Relaxed point defects in Ag2GeO3 (P212121)

Each is one defect in a periodic cell, named by the atoms that it adds and removes. Nearby atoms may have rearranged, and its site needn't be the most stable one. Unless it was free, the lattice is the bulk crystal's, which may come from another functional.

One interstitial N atom (Ag32Ge16NO48, atomic moments summing to 0.8 μB), loosely relaxed in r2SCAN:
97
Lattice="9.3054 6.9873 0 9.3054 -6.9873 0 0 6.9873 -10.5697" pbc="T T T"
N 14.663 6.5 -10.54
O 12.349 4.103 -10.204
O 7.729 4.155 -10.115
O 12.251 11.189 -10.133
O 7.695 11.095 -10.041
O 8.004 1.226 -9.937
Ge 6.895 2.645 -9.865
Ge 11.532 2.594 -9.892
O 3.352 8.169 -9.906
O 8.026 8.175 -9.902
Ge 11.45 9.666 -9.863
O 12.639 8.32 -9.818
Ge 6.874 9.572 -9.843
Ag 1.831 6.148 -9.223
Ag 6.536 6.096 -9.248
Ag 11.238 6.103 -9.238
Ag 15.919 6.185 -8.944
O 6.05 2.548 -8.32
O 10.735 2.546 -8.317
O 6.028 9.464 -8.294
O 10.59 9.54 -8.33
Ag 4.515 4.244 -8.214
Ag 9.236 4.251 -8.165
Ag 13.881 4.253 -8.186
Ag 9.164 11.266 -8.107
Ag 4.71 7.705 -7.681
Ag 9.358 7.71 -7.68
Ag 9.417 0.826 -7.622
O 3.198 6.016 -7.518
O 7.877 5.993 -7.544
O 12.545 6 -7.511
Ag 14.003 7.797 -7.55
O 7.998 -0.921 -7.341
Ag 2.638 2.619 -6.66
Ag 7.392 2.612 -6.614
Ag 12.081 2.611 -6.599
Ag 7.359 9.574 -6.57
O 5.877 4.649 -6.021
Ge 7.02 6.043 -6.006
Ge 11.7 6.062 -5.964
Ge 11.716 -0.902 -5.94
O 1.228 4.724 -5.902
O 10.569 4.657 -5.93
O 15.236 4.715 -5.876
Ge 7.071 -0.875 -5.838
O 6.235 7.566 -5.686
O 10.868 7.578 -5.726
O 10.967 0.645 -5.645
O 6.267 0.655 -5.625
O 3.878 2.79 -4.975
O 8.613 2.814 -4.883
O 13.252 2.865 -4.824
O 17.874 2.892 -4.835
Ge 4.708 4.301 -4.694
O 8.215 5.728 -4.688
Ge 9.385 -2.579 -4.557
Ge 9.389 4.348 -4.61
Ge 14.032 4.405 -4.574
O 3.604 5.73 -4.641
O 12.868 5.785 -4.623
O 8.229 -1.191 -4.5
Ag 9.665 7.854 -3.998
Ag 5.038 0.876 -3.908
Ag 9.751 0.87 -3.914
Ag 14.365 0.868 -3.912
O 5.559 4.274 -3.164
O 10.252 -2.536 -3.023
Ag 2.319 2.626 -2.985
O 10.173 4.459 -3.035
O 14.835 4.485 -3.005
Ag 7.074 2.678 -2.88
Ag 11.712 2.737 -2.892
Ag 16.343 2.792 -2.859
Ag 7.02 6.168 -2.67
Ag 11.584 -0.779 -2.369
Ag 11.481 6.243 -2.394
Ag 6.876 -0.751 -2.321
O 17.679 1.042 -2.263
O 3.702 0.959 -2.206
O 8.391 0.967 -2.218
O 13.056 0.954 -2.151
Ag 13.435 -2.854 -1.491
Ag 8.912 -2.585 -1.302
Ag 8.834 4.379 -1.282
Ag 13.462 4.419 -1.312
O 14.983 -1.268 -0.957
Ge 9.18 -6.056 -0.696
Ge 4.541 0.893 -0.652
Ge 9.21 0.914 -0.657
O 10.337 2.325 -0.657
O 10.343 -4.68 -0.639
Ge 13.81 1.053 -0.567
O 5.704 2.27 -0.607
O 14.98 2.423 -0.609
O 5.331 -0.643 -0.412
O 10.047 -0.596 -0.407
O 9.963 6.383 -0.434

One interstitial Al atom (Ag32AlGe16O48, charge +3), loosely relaxed in r2SCAN:
97
Lattice="9.3054 6.9873 0 9.3054 -6.9873 0 0 6.9873 -10.5697" pbc="T T T"
O 13.853 6.279 -10.481
O 10.647 6.66 -10.478
O 7.718 3.995 -10.173
O 12.133 4.327 -10.187
O 7.744 11.196 -10.203
O 3.362 4.235 -10.125
O 3.608 8.49 -9.963
O 8.15 1.066 -9.892
Ge 11.557 2.666 -9.915
O 8.362 8.31 -9.869
Ge 7.075 9.603 -9.943
Ge 6.984 2.444 -9.828
O 12.676 8.299 -9.797
Ge 11.686 9.827 -9.811
Al 12.189 6.094 -9.694
Ag 6.396 5.962 -9.323
Ag 15.725 6.014 -9.282
Ag 2.037 6.167 -9.276
Ag 9.217 5.91 -9.058
O 6.192 9.451 -8.424
O 6.14 2.409 -8.287
O 10.867 2.407 -8.33
O 10.836 9.819 -8.282
Ag 9.239 11.362 -8.168
Ag 13.929 4.059 -8.083
Ag 4.642 4.154 -8.026
Ag 9.055 3.557 -7.859
O 12.343 5.957 -7.913
Ag 9.398 0.641 -7.67
Ag 4.773 7.716 -7.743
O 7.688 5.557 -7.625
O 17.119 5.994 -7.575
O 3.273 5.98 -7.527
Ag 13.976 7.767 -7.54
Ag 9.342 8.182 -7.503
Ag 12.113 2.518 -6.588
Ag 2.76 2.684 -6.475
Ag 7.329 9.665 -6.55
Ag 7.214 2.445 -6.331
Ge 11.624 6.003 -6.254
O 10.518 4.594 -6.07
Ge 7.032 -0.969 -5.999
Ge 11.731 -0.899 -5.986
O 15.21 4.607 -6
Ge 7.048 5.996 -6.038
O 10.858 7.541 -5.959
O 5.899 4.62 -5.855
O 1.281 4.699 -5.864
O 10.888 0.622 -5.784
O 6.301 7.559 -5.85
O 6.117 0.494 -5.723
O 12.867 5.787 -4.983
O 13.239 2.841 -4.834
O 17.883 2.905 -4.799
O 8.305 5.819 -4.768
O 8.203 -1.167 -4.653
O 3.923 2.915 -4.693
O 8.579 2.878 -4.708
Ge 13.995 4.411 -4.68
Ge 9.371 -2.541 -4.571
O 12.922 -1.128 -4.65
Ge 9.423 4.414 -4.63
Ge 4.741 4.449 -4.507
Ag 9.732 7.872 -4.076
Ag 9.832 0.872 -3.957
Ag 14.414 0.887 -4.03
Ag 5.052 0.857 -3.943
O 14.857 4.567 -3.151
O 10.3 4.59 -3.113
O 10.176 -2.432 -2.991
O 5.634 4.606 -2.987
Ag 7.187 2.634 -2.858
Ag 16.325 2.736 -2.911
Ag 2.33 2.763 -2.908
Ag 11.775 2.793 -2.917
Ag 7 6.278 -2.56
Ag 11.63 -0.792 -2.532
Ag 11.657 6.305 -2.533
Ag 7.001 -0.699 -2.376
O 13.072 0.903 -2.209
O 17.737 0.942 -2.237
O 3.756 1.079 -2.249
O 8.81 0.705 -2.074
Ag 13.646 4.416 -1.406
Ag 8.961 4.464 -1.379
Ag 8.873 -2.662 -1.324
Ag 13.576 -2.695 -1.344
O 5.983 2.281 -0.784
Ge 9.303 -6.131 -0.699
O 10.401 -4.678 -0.661
Ge 4.676 1.019 -0.749
Ge 13.794 0.947 -0.621
Ge 9.613 1.021 -0.568
O 15.174 2.04 -0.631
O 10.599 2.509 -0.648
O 5.412 -0.544 -0.526
O 10.214 6.375 -0.481

One interstitial Al atom (Ag32AlGe16O48, charge +1), loosely relaxed in r2SCAN:
97
Lattice="9.3054 6.9873 0 9.3054 -6.9873 0 0 6.9873 -10.5697" pbc="T T T"
O 9.482 13.424 -10.486
O 12.342 11.014 -10.403
O 7.688 3.967 -10.064
O 3.246 7.888 -10.098
O 7.668 11.077 -10.068
O 12.603 8.119 -9.994
Ge 11.249 2.126 -9.921
O 7.952 8.148 -9.885
Ge 11.526 9.55 -9.944
Ge 6.636 2.591 -9.824
Ge 6.847 9.56 -9.821
O 11.9 3.711 -9.641
O 7.41 1.046 -9.524
Ag 2.16 5.802 -9.368
Ag 15.609 5.83 -9.355
Ag 6.544 6.063 -9.262
Ag 11.231 6.058 -9.321
Al 8.849 0.259 -9.055
O 10.208 1.357 -8.647
O 5.583 2.756 -8.403
Ag 9.183 4.358 -8.328
O 10.787 9.495 -8.34
Ag 13.797 4.062 -8.173
O 6.077 9.488 -8.227
Ag 9.317 11.144 -8.168
Ag 4.439 4.512 -8.042
Ag 14.031 7.731 -7.758
O 8.33 -0.791 -7.69
O 12.676 5.921 -7.65
Ag 9.437 7.733 -7.699
Ag 4.831 7.795 -7.697
O 7.87 6.09 -7.506
O 3.353 6.263 -7.384
Ag 9.535 2.061 -6.76
Ag 2.809 2.633 -6.579
Ag 6.993 2.915 -6.647
Ag 7.489 9.626 -6.577
Ag 12.204 2.52 -6.526
Ge 7.357 -0.754 -6.171
O 15.483 4.867 -6.132
Ge 11.867 6.047 -6.081
O 6.477 0.727 -5.955
O 10.737 4.628 -5.991
O 1.433 4.786 -5.917
Ge 7.166 6.191 -5.889
O 11.042 7.56 -5.875
Ge 11.847 -0.792 -5.823
O 5.987 4.841 -5.73
O 6.437 7.734 -5.582
O 11.108 0.744 -5.447
O 8.641 2.934 -5.002
O 13.6 2.98 -4.946
O 18.044 2.955 -4.898
O 8.443 -1.076 -4.782
O 4.042 2.924 -4.841
O 13.088 5.841 -4.756
Ge 9.514 4.424 -4.66
Ge 14.353 4.526 -4.749
O 8.456 5.859 -4.682
Ge 9.531 -2.509 -4.616
O 12.957 -1.163 -4.461
Ge 4.8 4.443 -4.437
Ag 5.286 0.981 -4.139
Ag 9.751 8.014 -4.116
Ag 14.408 0.948 -3.94
Ag 9.738 0.953 -3.805
O 15.145 4.562 -3.17
O 10.319 4.396 -3.096
O 10.276 -2.489 -3.016
Ag 2.5 2.796 -2.892
Ag 11.781 2.797 -2.944
Ag 16.422 2.673 -2.821
O 5.527 4.402 -2.83
Ag 11.676 6.356 -2.772
Ag 7.022 2.805 -2.699
Ag 7.01 -0.708 -2.491
O 3.938 1.077 -2.386
Ag 6.813 6.15 -2.35
Ag 11.545 -0.75 -2.316
O 12.934 1.05 -2.322
O 17.501 0.805 -2.249
O 8.294 1.066 -2.184
Ag 13.64 4.439 -1.511
Ge 9.767 7.386 -1.486
Ag 8.886 -2.711 -1.288
Ag 8.96 4.409 -1.295
Ag 13.294 -2.662 -0.887
O 10.231 -4.917 -0.807
Ge 4.572 0.862 -0.757
Ge 13.77 0.918 -0.773
O 14.919 2.299 -0.71
O 14.415 -0.685 -0.573
Ge 9.14 0.899 -0.635
O 10.253 2.297 -0.615
O 5.44 -0.628 -0.515
O 5.546 2.359 -0.466
O 9.915 -0.649 -0.425

One interstitial F atom (Ag32FGe16O48, charge -1), relaxed in r2SCAN:
97
Lattice="9.3054 6.9873 0 9.3054 -6.9873 0 0 6.9873 -10.5697" pbc="T T T"
O 7.47 4.215 -10.281
O 7.671 11.092 -10.121
O 12.393 11.136 -10.132
O 8.105 1.3 -9.958
O 12.678 3.965 -10.04
O 12.7 8.218 -9.968
Ge 6.88 2.623 -9.94
Ge 11.481 2.678 -9.867
F 10.161 4.068 -9.95
O 3.36 8.181 -9.88
O 8.108 8.192 -9.933
Ge 6.905 9.541 -9.878
Ge 11.565 9.617 -9.906
Ag 1.905 6.128 -9.26
Ag 11.304 6.135 -9.29
Ag 15.875 6.116 -9.268
Ag 6.558 6.123 -9.232
O 6.068 2.485 -8.371
O 10.733 9.507 -8.353
O 10.812 2.303 -8.253
O 6.128 9.417 -8.302
Ag 4.58 4.238 -8.189
Ag 9.221 11.237 -8.204
Ag 13.919 4.213 -8.123
Ag 9.13 4.088 -7.935
Ag 9.37 0.723 -7.698
Ag 4.695 7.718 -7.742
Ag 9.406 7.714 -7.715
Ag 14.035 7.748 -7.739
O 3.217 5.98 -7.513
O 7.893 5.997 -7.517
O 17.187 6.034 -7.52
O 12.576 6.055 -7.501
Ag 7.334 2.542 -6.577
Ag 2.746 2.608 -6.622
Ag 12.092 2.563 -6.582
Ag 7.43 9.568 -6.609
Ge 7.044 -0.898 -5.967
Ge 11.69 -0.919 -5.963
O 5.888 4.691 -5.953
O 15.187 4.708 -5.958
Ge 7.04 6.084 -5.978
Ge 11.712 6.11 -5.971
O 1.228 4.681 -5.93
O 10.564 4.716 -5.934
O 6.236 0.621 -5.688
O 10.917 0.61 -5.662
O 6.24 7.611 -5.727
O 10.891 7.631 -5.725
O 3.924 2.862 -4.856
O 8.581 2.885 -4.865
O 13.235 2.898 -4.835
O 17.865 2.869 -4.847
Ge 9.361 -2.588 -4.593
O 8.207 -1.202 -4.632
O 12.867 -1.217 -4.632
Ge 4.722 4.395 -4.616
Ge 9.38 4.416 -4.609
Ge 14.031 4.431 -4.601
O 8.215 5.794 -4.646
O 12.868 5.81 -4.624
Ag 14.372 0.9 -3.981
Ag 9.726 7.882 -3.961
Ag 5.069 0.883 -3.925
Ag 9.721 0.896 -3.944
O 5.57 4.496 -3.074
O 10.205 4.505 -3.053
O 14.884 4.515 -3.063
O 10.187 -2.519 -3.042
Ag 2.423 2.758 -2.886
Ag 7.036 2.777 -2.887
Ag 11.713 2.787 -2.89
Ag 16.363 2.76 -2.879
Ag 11.58 -0.786 -2.406
Ag 6.888 6.264 -2.411
Ag 11.539 6.254 -2.355
Ag 6.879 -0.69 -2.328
O 13.035 0.996 -2.281
O 8.379 1.061 -2.253
O 3.749 0.959 -2.222
O 17.699 0.969 -2.25
Ag 13.591 -2.64 -1.325
Ag 8.828 -2.549 -1.344
Ag 8.835 4.392 -1.336
Ag 13.569 4.409 -1.327
O 10.581 -4.905 -0.776
Ge 9.258 -6.099 -0.709
Ge 13.864 0.904 -0.728
Ge 9.261 0.98 -0.724
O 15.025 2.271 -0.704
O 10.374 2.405 -0.667
Ge 4.517 0.916 -0.626
O 5.749 2.247 -0.643
O 14.676 -0.614 -0.45
O 10.13 -0.506 -0.532
O 5.355 -0.608 -0.406
O 9.928 6.289 -0.399

One interstitial F atom (Ag32FGe16O48, charge +1), relaxed in r2SCAN:
97
Lattice="9.3054 6.9873 0 9.3054 -6.9873 0 0 6.9873 -10.5697" pbc="T T T"
O 7.52 11.005 -10.301
O 12.348 4.024 -10.068
O 7.723 4.109 -10.076
O 7.925 1.224 -9.963
O 3.307 8.008 -9.954
O 8.017 8.184 -9.956
Ge 6.725 9.455 -10.028
O 12.662 8.077 -9.874
O 12.409 10.957 -9.864
Ge 11.579 2.477 -9.847
Ge 6.823 2.65 -9.783
Ge 11.511 9.463 -9.798
Ag 2.007 5.949 -9.307
Ag 11.172 6.022 -9.276
Ag 15.84 6.028 -9.272
Ag 6.62 6.122 -9.168
O 6.018 9.458 -8.398
O 10.684 2.382 -8.324
O 10.592 9.409 -8.294
O 6.064 2.502 -8.211
Ag 9.15 11.165 -8.249
Ag 9.237 4.18 -8.107
Ag 13.863 4.182 -8.135
Ag 4.627 4.269 -7.985
Ag 9.398 0.637 -7.699
Ag 9.332 7.653 -7.704
Ag 14.016 7.684 -7.664
Ag 4.716 7.763 -7.721
O 12.514 5.942 -7.561
O 17.196 5.952 -7.557
O 7.895 5.97 -7.43
O 3.316 6.052 -7.44
Ag 7.354 9.575 -6.69
Ag 2.692 2.616 -6.615
Ag 12.015 2.59 -6.57
Ag 7.433 2.59 -6.49
Ge 7.037 -0.934 -6.003
O 1.263 4.724 -5.956
Ge 11.712 6.063 -5.998
Ge 11.731 -0.881 -5.924
O 10.53 4.706 -5.891
O 15.197 4.664 -5.915
Ge 7.041 6.124 -5.892
O 6.241 0.601 -5.772
O 5.917 4.723 -5.84
O 10.932 7.611 -5.759
O 10.902 0.637 -5.698
O 6.254 7.661 -5.657
O 3.925 2.898 -4.901
O 17.854 2.927 -4.941
O 13.16 2.921 -4.78
O 8.222 -1.161 -4.672
O 8.584 2.953 -4.714
O 12.901 5.832 -4.668
Ge 9.371 -2.547 -4.648
Ge 14.022 4.422 -4.561
O 8.228 5.876 -4.558
O 12.849 -1.192 -4.543
Ge 4.71 4.415 -4.546
Ge 9.38 4.489 -4.524
Ag 9.644 8.041 -4.131
Ag 9.74 0.922 -3.956
Ag 5.036 0.956 -4.032
Ag 14.337 0.939 -3.935
O 10.149 -2.489 -3.063
Ag 16.325 2.836 -2.954
O 5.524 4.444 -2.984
O 14.863 4.499 -3.009
O 10.248 4.693 -2.979
Ag 11.661 2.836 -2.85
Ag 2.366 2.902 -2.907
Ag 6.961 2.699 -2.821
Ag 11.381 6.641 -2.721
Ag 6.896 -0.679 -2.477
Ag 11.558 -0.735 -2.356
O 3.633 1.17 -2.371
Ag 6.856 6.244 -2.402
O 8.416 1.038 -2.263
O 17.646 1.085 -2.34
O 13.013 1.077 -2.209
Ag 8.832 4.31 -1.363
Ag 8.836 -2.57 -1.313
Ag 13.544 -2.666 -1.239
O 3.326 -1.026 -1.223
Ag 4.46 -2.668 -0.953
Ge 9.048 -5.82 -0.754
Ge 4.364 0.547 -0.805
Ge 9.207 0.916 -0.692
Ge 13.834 0.926 -0.662
O 5.506 2.081 -0.7
O 10.391 -4.692 -0.647
O 10.397 2.289 -0.627
O 5.674 -0.62 -0.461
O 10.009 -0.622 -0.466
O 14.718 -0.561 -0.478
O 14.901 2.412 -0.536
F 9.744 6.541 -0.41

One interstitial F atom (Ag32FGe16O48, atomic moments summing to 1 μB), relaxed in r2SCAN:
97
Lattice="9.3054 6.9873 0 9.3054 -6.9873 0 0 6.9873 -10.5697" pbc="T T T"
O 7.462 4.221 -10.292
O 7.661 11.098 -10.123
O 12.387 11.144 -10.134
O 8.108 1.305 -9.959
O 12.685 3.968 -10.006
O 12.698 8.222 -9.962
Ge 6.879 2.624 -9.942
Ge 11.481 2.672 -9.861
F 10.165 4.06 -9.944
O 3.364 8.183 -9.875
O 8.099 8.19 -9.933
Ge 6.9 9.542 -9.881
Ge 11.562 9.62 -9.902
Ag 1.907 6.122 -9.262
Ag 11.302 6.143 -9.293
Ag 15.875 6.123 -9.273
Ag 6.563 6.108 -9.235
O 6.082 2.489 -8.363
O 6.121 9.421 -8.302
O 10.735 9.511 -8.346
O 10.82 2.297 -8.238
Ag 4.574 4.228 -8.179
Ag 9.212 11.231 -8.198
Ag 13.923 4.215 -8.11
Ag 9.131 4.091 -7.934
Ag 9.369 0.73 -7.715
Ag 4.712 7.715 -7.748
Ag 9.402 7.724 -7.718
Ag 14.032 7.754 -7.735
O 7.886 -0.937 -7.532
O 3.225 5.998 -7.524
O 7.894 6.002 -7.522
O 12.575 6.051 -7.51
Ag 7.338 2.549 -6.575
Ag 2.744 2.607 -6.61
Ag 12.108 2.559 -6.579
Ag 7.425 9.565 -6.604
Ge 7.046 -0.892 -5.975
Ge 11.694 -0.912 -5.971
O 15.189 4.709 -5.966
Ge 7.042 6.082 -5.977
Ge 11.711 6.107 -5.976
O 1.231 4.689 -5.94
O 5.893 4.686 -5.946
O 10.574 4.702 -5.933
O 6.235 0.627 -5.7
O 10.912 0.618 -5.682
O 6.238 7.608 -5.732
O 10.883 7.625 -5.735
O 8.576 2.887 -4.866
O 3.917 2.868 -4.841
O 13.235 2.903 -4.83
O 17.863 2.876 -4.847
Ge 9.365 -2.582 -4.601
O 8.21 -1.194 -4.642
O 12.869 -1.208 -4.638
Ge 4.721 4.4 -4.609
Ge 9.384 4.414 -4.609
Ge 14.035 4.438 -4.602
O 8.222 5.794 -4.65
O 12.873 5.817 -4.632
Ag 9.72 0.899 -3.953
Ag 14.372 0.901 -3.98
Ag 9.723 7.881 -3.967
Ag 5.072 0.886 -3.929
O 5.559 4.497 -3.057
O 14.884 4.52 -3.06
O 10.19 -2.516 -3.046
O 10.204 4.498 -3.047
Ag 2.42 2.75 -2.884
Ag 7.039 2.784 -2.884
Ag 11.717 2.783 -2.881
Ag 16.366 2.76 -2.88
Ag 11.572 -0.789 -2.416
Ag 11.543 6.246 -2.371
Ag 6.89 6.261 -2.418
Ag 6.887 -0.689 -2.343
O 13.027 0.982 -2.277
O 17.698 0.962 -2.25
O 8.38 1.063 -2.254
O 3.746 0.948 -2.221
Ag 8.835 -2.552 -1.345
Ag 13.582 -2.645 -1.306
Ag 8.84 4.391 -1.33
Ag 13.576 4.404 -1.324
O 10.586 -4.91 -0.771
Ge 9.259 -6.102 -0.711
Ge 13.858 0.896 -0.724
Ge 9.258 0.978 -0.722
O 15.021 2.262 -0.701
O 10.369 2.406 -0.661
Ge 4.516 0.908 -0.627
O 5.739 2.248 -0.642
O 10.126 -0.509 -0.527
O 5.354 -0.619 -0.397
O 14.66 -0.632 -0.445
O 9.928 6.283 -0.393

One interstitial Fe atom (Ag32FeGe16O48, charge +2, atomic moments summing to 4 μB), loosely relaxed in r2SCAN:
97
Lattice="9.3054 6.9873 0 9.3054 -6.9873 0 0 6.9873 -10.5697" pbc="T T T"
O 7.976 3.891 -10.372
O 7.755 11.138 -10.09
O 12.379 11.049 -10.032
O 8.062 1.012 -9.875
Ge 7.016 2.47 -9.873
Ge 11.46 2.608 -9.92
O 7.993 8.221 -9.896
O 3.413 8.34 -9.924
Ge 6.884 9.65 -9.864
O 12.764 8.154 -9.794
Ge 11.578 9.519 -9.802
Ag 1.994 6.106 -9.176
Ag 6.571 6.126 -9.243
Ag 11.222 6.142 -9.206
Ag 15.876 6.053 -9.153
O 6.234 2.606 -8.317
O 10.741 2.588 -8.318
O 10.682 9.472 -8.283
O 6.027 9.56 -8.315
Ag 4.626 4.222 -8.152
Ag 9.299 11.254 -8.103
Ag 13.933 4.249 -8.002
Ag 9.269 4.275 -8.04
Ag 4.739 7.766 -7.657
Ag 9.444 0.741 -7.633
Ag 9.358 7.727 -7.634
Ag 14.101 7.785 -7.618
O 12.608 5.937 -7.543
O 3.292 6.008 -7.471
O 7.879 5.983 -7.54
O 7.962 -1.021 -7.435
Ag 2.722 2.635 -6.595
Ag 7.474 2.609 -6.555
Ag 12.091 2.625 -6.556
Ag 7.444 9.654 -6.602
Ge 7.078 6.068 -5.96
Ge 11.75 6.057 -5.996
Ge 7.128 -0.909 -5.884
Ge 11.737 -0.878 -5.934
O 5.926 4.685 -5.919
O 10.617 4.656 -5.895
O 1.291 4.74 -5.755
O 15.318 4.659 -5.801
O 10.938 7.586 -5.784
O 6.29 0.617 -5.732
O 10.972 0.673 -5.695
O 6.285 7.607 -5.676
O 3.894 2.917 -4.857
O 8.615 2.879 -4.793
O 13.277 2.902 -4.758
O 18.053 2.922 -4.841
O 8.288 5.801 -4.664
O 12.926 5.835 -4.668
O 12.917 -1.178 -4.606
Ge 4.75 4.41 -4.589
Ge 9.429 4.406 -4.565
O 8.257 -1.156 -4.487
Ge 14.061 4.443 -4.533
Ge 9.438 -2.517 -4.411
Ag 4.991 0.985 -4.062
Ag 14.143 0.759 -4.001
Ag 9.827 7.791 -3.96
Ag 9.789 0.952 -3.946
Ag 16.409 2 -3.663
O 5.56 4.475 -3.024
O 10.247 4.502 -3.006
Ag 2.416 2.746 -2.917
Ag 7.066 2.789 -2.881
O 14.755 4.735 -2.941
O 10.209 -2.5 -2.795
Ag 11.749 2.792 -2.801
Ag 11.568 -0.692 -2.433
Ag 6.738 -0.312 -2.445
Ag 6.871 6.161 -2.381
Ag 11.619 6.234 -2.394
O 3.745 1.022 -2.239
O 8.461 1.07 -2.23
O 8.447 7.722 -2.232
O 13.012 0.98 -2.121
Ag 7.235 -2.935 -1.933
Ag 13.469 -2.56 -1.311
Ag 8.937 4.359 -1.279
Ag 13.502 4.432 -1.206
Fe 9.632 -2.611 -0.761
Ge 9.219 -6.255 -0.658
Ge 4.577 1.001 -0.686
O 10.206 -4.741 -0.625
Ge 9.172 0.911 -0.634
Ge 13.904 0.869 -0.599
O 10.448 2.163 -0.582
O 15.091 2.239 -0.592
O 5.706 2.41 -0.636
O 5.374 -0.528 -0.384
O 10.169 6.294 -0.369
O 9.781 -0.718 -0.316
O 14.663 -0.68 -0.348
O 11.72 -2.772 -0.043

One interstitial Fe atom (Ag32FeGe16O48, charge +4, atomic moments summing to 2 μB), loosely relaxed in r2SCAN:
97
Lattice="9.3054 6.9873 0 9.3054 -6.9873 0 0 6.9873 -10.5697" pbc="T T T"
O 7.891 4.001 -10.398
O 11.771 4.16 -10.317
O 12.348 11.109 -10.155
O 7.733 11.148 -10.102
Ge 6.943 2.555 -9.963
O 7.969 1.078 -9.925
O 3.437 8.226 -9.897
O 7.973 8.222 -9.92
O 12.747 8.194 -9.883
Ge 6.861 9.648 -9.876
Ge 11.571 9.57 -9.867
Ge 11.501 2.485 -9.769
Ag 6.61 6.112 -9.27
Ag 1.947 6.063 -9.249
Ag 15.827 6.081 -9.23
Ag 11.299 6.29 -9.071
O 6.171 2.65 -8.383
O 10.72 9.483 -8.318
O 6 9.576 -8.328
O 10.79 2.434 -8.16
Ag 4.627 4.266 -8.174
Ag 9.209 11.22 -8.178
Ag 13.917 4.262 -7.974
Ag 9.391 4.289 -7.917
Ag 9.405 0.692 -7.669
Ag 4.781 7.729 -7.664
Ag 14.132 7.835 -7.66
O 3.3 6.003 -7.573
Ag 9.358 7.773 -7.586
O 7.915 5.984 -7.531
O 17.185 6.031 -7.535
O 12.702 6.005 -7.419
Ag 2.744 2.61 -6.636
Ag 7.457 2.63 -6.611
Ag 7.35 9.607 -6.603
Ag 12.142 2.579 -6.449
Ge 11.751 -0.926 -6.025
O 1.296 4.667 -6.039
Ge 7.097 6.053 -5.957
Ge 7.105 -0.867 -5.942
O 5.973 4.644 -5.906
Ge 11.831 6.089 -5.873
O 10.69 4.688 -5.836
O 15.285 4.716 -5.842
O 10.976 0.613 -5.72
O 6.317 0.679 -5.693
O 6.259 7.573 -5.693
O 11.013 7.626 -5.683
O 17.938 2.839 -4.9
O 3.917 2.863 -4.909
O 8.651 2.863 -4.85
Ge 9.45 -2.609 -4.691
O 8.334 -1.182 -4.661
O 13.329 2.901 -4.696
O 3.595 5.74 -4.682
Ge 4.762 4.365 -4.607
Ge 9.449 4.394 -4.557
O 8.309 5.794 -4.649
Ge 14.148 4.434 -4.478
O 12.981 5.818 -4.514
Ag 14.19 0.698 -4.031
Ag 9.752 0.897 -3.989
Ag 4.976 0.997 -4.045
Ag 9.764 7.829 -3.961
Ag 16.202 2.302 -3.306
O 10.239 -2.541 -3.1
O 5.529 4.44 -3.014
O 10.245 4.458 -2.98
O 15.04 4.53 -2.95
Ag 7.076 2.777 -2.886
Ag 2.36 2.75 -2.833
Ag 11.743 2.755 -2.821
Ag 11.512 -0.779 -2.501
Ag 6.707 -0.379 -2.481
Ag 6.872 6.16 -2.433
Ag 11.594 6.224 -2.358
O 17.701 0.846 -2.259
O 12.976 0.911 -2.213
O 8.441 1.009 -2.245
O 3.709 1.062 -2.239
Ag 8.124 -2.631 -2.1
Ag 8.913 4.368 -1.288
Ag 13.632 4.381 -1.271
Ag 13.421 -2.565 -1.248
Ge 9.164 -6.178 -0.672
Ge 13.875 0.878 -0.686
Ge 4.581 0.983 -0.702
O 15.049 2.264 -0.703
Ge 9.174 0.927 -0.644
O 10.401 2.228 -0.622
O 5.67 2.422 -0.636
O 10.194 -4.695 -0.466
O 14.651 -0.668 -0.426
O 5.398 -0.541 -0.437
O 10.091 6.339 -0.42
O 9.908 -0.644 -0.265
Fe 9.78 -2.548 -0.094
